Relaxed crystal structures

CsLiF2 (C2/c), relaxed in PBE:
{"group": "C2/c", "cell": {"a": 6.107, "b": 11.963, "c": 8.223, "beta": 93.49}, "sites": [["Cs", "8f", 0.2401, 0.0922, 0.433], ["Li", "8f", 0.2467, 0.2011, 0.8613], ["F", "4e", 0, 0.3198, 0.25], ["F", "4e", 0, 0.862, 0.25], ["F", "8f", 0.2251, 0.356, 0.9229]]}

Li2GeF6 (P42/mnm), relaxed in PBE:
{"group": "P4_2/mnm", "cell": {"a": 4.666, "c": 8.958}, "sites": [["Ge", "2a", 0, 0, 0], ["Li", "4e", 0, 0, 0.3384], ["F", "4f", 0.2789, 0.2789, 0], ["F", "8j", 0.3113, 0.3113, 0.3502]]}

LiAsF6 (R-3), relaxed in PBE:
{"group": "R-3", "cell": {"a": 5.226, "c": 13.299}, "sites": [["As", "3a", 0, 0, 0], ["Li", "3b", 0, 0, 0.5], ["F", "18f", 0.2371, 0.3028, 0.0765]]}

Li2SnF6 (P42/mnm), relaxed in PBE:
{"group": "P4_2/mnm", "cell": {"a": 4.802, "c": 9.336}, "sites": [["Sn", "2a", 0, 0, 0], ["Li", "4e", 0, 0, 0.3394], ["F", "4f", 0.2962, 0.2962, 0], ["F", "8j", 0.3041, 0.3041, 0.3402]]}

Li2TiF6 (P42/mnm), relaxed in PBE:
{"group": "P4_2/mnm", "cell": {"a": 4.719, "c": 9.06}, "sites": [["Ti", "2a", 0, 0, 0], ["Li", "4e", 0, 0, 0.339], ["F", "4f", 0.2845, 0.2845, 0], ["F", "8j", 0.3076, 0.3076, 0.3473]]}

Li2SnF6 (P-31m), relaxed in PBE:
{"group": "P-31m", "cell": {"a": 5.045, "c": 4.631}, "sites": [["Sn", "1a", 0, 0, 0], ["Li", "2d", "1/3", "2/3", 0.5], ["F", "6k", 0.3236, 0, 0.2525]]}

Li2HfF6 (P-31m), relaxed in PBE:
{"group": "P-31m", "cell": {"a": 5.054, "c": 4.688}, "sites": [["Hf", "1a", 0, 0, 0], ["Li", "2d", "1/3", "2/3", 0.5], ["F", "6k", 0.3247, 0, 0.2545]]}

Li2PbF6 (P-31m), relaxed in PBE:
{"group": "P-31m", "cell": {"a": 5.127, "c": 4.747}, "sites": [["Pb", "1a", 0, 0, 0], ["Li", "2d", "1/3", "2/3", 0.5], ["F", "6k", 0.3348, 0, 0.2603]]}
